Relaxed structures: amorphous Al0.8Mg0.2O0.85N0.37 on 4H-SiC

The learned potential PET-MAD made the insulator by melting and quenching. DFT then relaxed each cell, the stacks only partly.

A periodic stack with two interfaces, and hydrogen caps where the channel is cut (Al45C120H24Mg11N23O56Si120), relaxed in r2SCAN:
399
Lattice="9.2284 5.328 0 -9.2284 5.328 0 0 0 46.3022" pbc="T T T"
Si -6.173 5.323 0.02
Si -0.033 5.375 0.005
Si -1.563 7.998 0.045
Si -3.063 5.361 0.067
Si 3.11 5.374 0.052
Si 1.55 8.039 0.053
Si 1.56 2.674 0.293
C -3.061 1.77 0.569
C -0.014 1.812 0.578
C -1.53 4.437 0.616
C 4.609 4.449 0.639
C -4.608 4.467 0.626
C 1.532 4.474 0.585
C 7.7 4.462 0.587
C -3.118 7.134 0.617
C 3.087 7.14 0.64
C -7.71 4.47 0.658
C -6.154 7.092 0.665
C 0.002 7.13 0.652
Si -3.074 1.774 2.476
Si -0.01 1.779 2.523
Si -4.613 4.442 2.512
Si -1.538 4.434 2.505
Si 1.535 4.448 2.544
Si 4.622 4.442 2.509
Si 7.694 4.442 2.494
Si -3.089 7.112 2.505
Si -0.004 7.11 2.526
Si 3.088 7.113 2.519
Si 1.53 9.77 2.522
Si -6.146 7.097 2.552
C -1.538 0.888 3.142
C 1.538 0.888 3.142
C -6.152 3.552 3.142
C -3.076 3.552 3.142
C 0 3.552 3.142
C 3.076 3.552 3.142
C 6.152 3.552 3.142
C -4.614 6.216 3.142
C -1.538 6.216 3.142
C 1.538 6.216 3.142
C 4.614 6.216 3.142
C 0 8.88 3.142
Si -1.538 0.888 5.036
Si 1.538 0.888 5.036
Si -6.152 3.552 5.036
Si -3.076 3.552 5.036
Si 0 3.552 5.036
Si 3.076 3.552 5.036
Si 6.152 3.552 5.036
Si -4.614 6.216 5.036
Si -1.538 6.216 5.036
Si 1.538 6.216 5.036
Si 4.614 6.216 5.036
Si 0 8.88 5.036
C -3.076 1.776 5.666
C 0 1.776 5.666
C 3.076 1.776 5.666
C -7.69 4.44 5.666
C -4.614 4.44 5.666
C -1.538 4.44 5.666
C 1.538 4.44 5.666
C 4.614 4.44 5.666
C 7.69 4.44 5.666
C -3.076 7.104 5.666
C 0 7.104 5.666
C 3.076 7.104 5.666
Si -3.076 1.776 7.554
Si 0 1.776 7.554
Si 3.076 1.776 7.554
Si -7.69 4.44 7.554
Si -4.614 4.44 7.554
Si -1.538 4.44 7.554
Si 1.538 4.44 7.554
Si 4.614 4.44 7.554
Si 7.69 4.44 7.554
Si -3.076 7.104 7.554
Si 0 7.104 7.554
Si 3.076 7.104 7.554
C 0 0 8.178
C -4.614 2.664 8.178
C -1.538 2.664 8.178
C 1.538 2.664 8.178
C 4.614 2.664 8.178
C -6.152 5.328 8.178
C -3.076 5.328 8.178
C 0 5.328 8.178
C 3.076 5.328 8.178
C 6.152 5.328 8.178
C -1.538 7.992 8.178
C 1.538 7.992 8.178
Si 0 0 10.071
Si -4.614 2.664 10.071
Si -1.538 2.664 10.071
Si 1.538 2.664 10.071
Si 4.614 2.664 10.071
Si -6.152 5.328 10.071
Si -3.076 5.328 10.071
Si 0 5.328 10.071
Si 3.076 5.328 10.071
Si 6.152 5.328 10.071
Si -1.538 7.992 10.071
Si 1.538 7.992 10.071
C -3.076 1.776 10.702
C 0 1.776 10.702
C 3.076 1.776 10.702
C -7.69 4.44 10.702
C -4.614 4.44 10.702
C -1.538 4.44 10.702
C 1.538 4.44 10.702
C 4.614 4.44 10.702
C 7.69 4.44 10.702
C -3.076 7.104 10.702
C 0 7.104 10.702
C 3.076 7.104 10.702
H -3.076 1.776 11.772
H 0 1.776 11.772
H 3.076 1.776 11.772
H -7.69 4.44 11.772
H -4.614 4.44 11.772
H -1.538 4.44 11.772
H 1.538 4.44 11.772
H 4.614 4.44 11.772
H 7.69 4.44 11.772
H -3.076 7.104 11.772
H 0 7.104 11.772
H 3.076 7.104 11.772
H -3.076 1.776 15.632
H 0 1.776 15.632
H 3.076 1.776 15.632
H -7.69 4.44 15.632
H -4.614 4.44 15.632
H -1.538 4.44 15.632
H 1.538 4.44 15.632
H 4.614 4.44 15.632
H 7.69 4.44 15.632
H -3.076 7.104 15.632
H 0 7.104 15.632
H 3.076 7.104 15.632
C -3.076 1.776 16.702
C 0 1.776 16.702
C 3.076 1.776 16.702
C -7.69 4.44 16.702
C -4.614 4.44 16.702
C -1.538 4.44 16.702
C 1.538 4.44 16.702
C 4.614 4.44 16.702
C 7.69 4.44 16.702
C -3.076 7.104 16.702
C 0 7.104 16.702
C 3.076 7.104 16.702
Si 0 0 17.333
Si -4.614 2.664 17.333
Si -1.538 2.664 17.333
Si 1.538 2.664 17.333
Si 4.614 2.664 17.333
Si -6.152 5.328 17.333
Si -3.076 5.328 17.333
Si 0 5.328 17.333
Si 3.076 5.328 17.333
Si 6.152 5.328 17.333
Si -1.538 7.992 17.333
Si 1.538 7.992 17.333
C 0 0 19.227
C -4.614 2.664 19.227
C -1.538 2.664 19.227
C 1.538 2.664 19.227
C 4.614 2.664 19.227
C -6.152 5.328 19.227
C -3.076 5.328 19.227
C 0 5.328 19.227
C 3.076 5.328 19.227
C 6.152 5.328 19.227
C -1.538 7.992 19.227
C 1.538 7.992 19.227
Si -3.076 1.776 19.85
Si 0 1.776 19.85
Si 3.076 1.776 19.85
Si -7.69 4.44 19.85
Si -4.614 4.44 19.85
Si -1.538 4.44 19.85
Si 1.538 4.44 19.85
Si 4.614 4.44 19.85
Si 7.69 4.44 19.85
Si -3.076 7.104 19.85
Si 0 7.104 19.85
Si 3.076 7.104 19.85
C -3.076 1.776 21.738
C 0 1.776 21.738
C 3.076 1.776 21.738
C -7.69 4.44 21.738
C -4.614 4.44 21.738
C -1.538 4.44 21.738
C 1.538 4.44 21.738
C 4.614 4.44 21.738
C 7.69 4.44 21.738
C -3.076 7.104 21.738
C 0 7.104 21.738
C 3.076 7.104 21.738
Si -1.538 0.888 22.369
Si 1.538 0.888 22.369
Si -6.152 3.552 22.369
Si -3.076 3.552 22.369
Si 0 3.552 22.369
Si 3.076 3.552 22.369
Si 6.152 3.552 22.369
Si -4.614 6.216 22.369
Si -1.538 6.216 22.369
Si 1.538 6.216 22.369
Si 4.614 6.216 22.369
Si 0 8.88 22.369
C -1.538 0.888 24.262
C 1.538 0.888 24.262
C -6.152 3.552 24.262
C -3.076 3.552 24.262
C 0 3.552 24.262
C 3.076 3.552 24.262
C 6.152 3.552 24.262
C -4.614 6.216 24.262
C -1.538 6.216 24.262
C 1.538 6.216 24.262
C 4.614 6.216 24.262
C 0 8.88 24.262
Si 0.01 1.779 24.895
Si 3.074 1.779 24.859
Si -4.606 4.426 24.895
Si -1.545 4.441 24.92
Si 1.539 4.444 24.902
Si 4.615 4.441 24.897
Si -3.066 7.093 24.904
Si -0.016 7.098 24.878
Si 3.08 7.102 24.911
Si 6.155 7.098 24.906
Si -1.536 9.754 24.891
Si 1.531 9.759 24.879
C -6.151 7.089 26.712
C -0.043 7.072 26.74
C 0.042 1.78 26.791
C -4.606 4.387 26.778
C 4.619 4.431 26.773
C 1.54 4.452 26.786
C -3.057 7.059 26.782
C 3.079 7.105 26.816
C 6.177 7.076 26.808
C -1.52 9.728 26.756
C 1.521 9.733 26.776
C -1.553 4.424 26.856
Si -6.15 5.306 27.268
Si 1.476 7.924 27.337
Si -4.598 7.951 27.314
Si -1.506 2.634 27.402
Si 1.605 2.687 27.412
Si -0.002 5.337 27.403
Si 6.189 5.28 27.391
Si 9.212 5.32 27.37
Si -3.12 5.296 27.496
Si 3.086 5.338 27.482
Si 4.642 7.941 27.484
Si -1.548 7.958 27.514
O -6.162 5.352 28.9
O 0.003 0.044 29.02
O 6.385 5.132 29.015
N -4.589 7.876 29.02
O 1.198 7.874 28.963
O -1.367 2.573 29.062
O 1.794 2.898 29.063
O -3.392 5.231 29.147
O -0.018 5.449 29.073
O 4.748 7.784 29.135
N 3.132 5.359 29.183
N -1.591 7.92 29.269
Mg 1.683 9.603 29.682
Al 3.364 3.657 29.835
Al -4.825 6.156 29.772
Al -3.112 8.855 29.792
Al -0.117 7.042 29.948
Mg 0.187 3.745 30.003
Al -1.117 1.013 30.059
Al 3.556 6.831 30.195
Mg -2.985 3.194 30.543
O 2.863 8.305 30.813
O 4.857 3.93 31.009
O 0.278 1.79 31.084
O 6.836 6.601 31.184
N -5.663 6.357 31.355
O -1.347 4.064 31.461
O 0.985 9.987 31.473
Al -7.498 6.203 31.677
O 3.356 5.975 31.891
N 0.446 7.033 31.901
Al 1.673 8.503 32.035
N 1.382 3.985 32.151
Al -0.208 3.014 32.3
O -3.662 3.37 32.535
Al 4.464 4.7 32.493
Al 1.706 5.734 32.59
O -2.034 8.641 32.883
Mg 6.522 6.869 33.04
Al -5.297 6.742 33.06
Al -0.98 7.294 33.175
Al -2.214 4.145 33.264
O 2.014 1.292 33.427
O 3.896 3.181 33.405
Al 2.139 3.107 33.524
O 2.353 8.741 33.608
O -1.947 5.875 33.66
N -1.106 2.69 33.797
N 5.359 5.404 33.91
Mg -4.924 3.791 33.963
Al 6.407 3.93 34.306
O -4.837 5.844 34.469
N 2.214 5.997 34.656
O -0.119 7.726 34.795
Al 1.659 7.828 34.948
O 1.391 3.255 35.014
O -3.106 4.147 34.984
Al -3.109 5.947 35.206
Al 4.129 6.001 35.162
Mg -7.428 5.626 35.252
O -2.866 7.729 35.328
Al -0.408 2.662 35.489
O 4.282 7.747 35.53
O 7.444 4.556 35.662
Al 1.46 4.759 35.849
Al -1.29 8.223 36.083
O 2.074 9.168 36.118
O 0.546 1.275 36.358
Al -3.339 3.141 36.406
N -1.958 2.009 36.577
O -0.172 4.282 36.555
O 4.755 5.375 36.741
Al 6.557 5.615 36.796
O -2.746 5.704 37.011
Al 3.286 8.289 37.095
O 2.234 4.354 37.394
Al -0.592 1.369 37.691
N -0.884 7.78 37.78
N -4.391 3.473 37.879
N 2.37 7.049 37.985
Al 0.627 4.086 38.168
Al -1.544 6.121 38.283
N 7.622 5.339 38.386
Al 3.327 5.477 38.366
Mg -4.051 5.337 38.453
Al 0.747 7.31 38.708
O 0.05 2.515 38.919
Al -1.372 8.991 39.15
N 0.044 5.527 39.178
O 4.829 6.209 39.252
Al -4.208 2.717 39.59
O -2.714 6.305 39.584
Al 6.451 5.766 39.76
N 2.796 4.647 40.044
N 0.185 8.568 40.123
O -2.498 2.209 40.206
O -4.511 4.637 40.211
O 6.424 4.048 40.27
Al -0.726 2.336 40.588
Al 1.009 4.836 40.724
Mg 4.532 3.566 40.851
O 3.917 7.71 41.087
Al -3.332 5.908 41.185
Al 3.237 6.046 41.223
Al 0.601 9.973 41.36
O 0.02 3.6 41.502
Al -5.399 4.059 41.606
Al -0.024 7.379 41.564
N -0.525 0.81 41.693
O -4.498 7.12 41.698
N 1.427 6.279 41.852
N -6.927 4.852 42.178
O -1.597 6.49 42.167
O 4.337 5.037 42.278
O -3.804 4.506 42.498
O 0.045 8.799 42.712
Mg -5.528 6.525 43.241
Al -0.553 1.53 43.376
Mg -1.494 9.564 43.636
Mg 1.639 6.329 43.788
Al 1.527 9.705 43.793
Al -3.141 3.642 43.861
Al 4.45 4.493 43.9
Al -1.545 6.29 43.889
N -1.58 2.704 44.39
N 0.06 0.135 44.511
N 4.215 2.783 44.527
O 6.068 5.062 44.605
O -4.47 2.833 44.661
O -6.308 5.309 44.709
O -2.853 5.319 44.699
O 3.128 5.439 44.718
O -0.06 5.585 44.656
O -1.624 7.873 44.7
O 1.627 8.114 44.719
Si -1.546 2.678 46.132
Si 0.015 0.041 46.223
Si 4.531 2.692 46.177
Si -4.595 2.692 46.267
Si 6.14 5.308 46.257
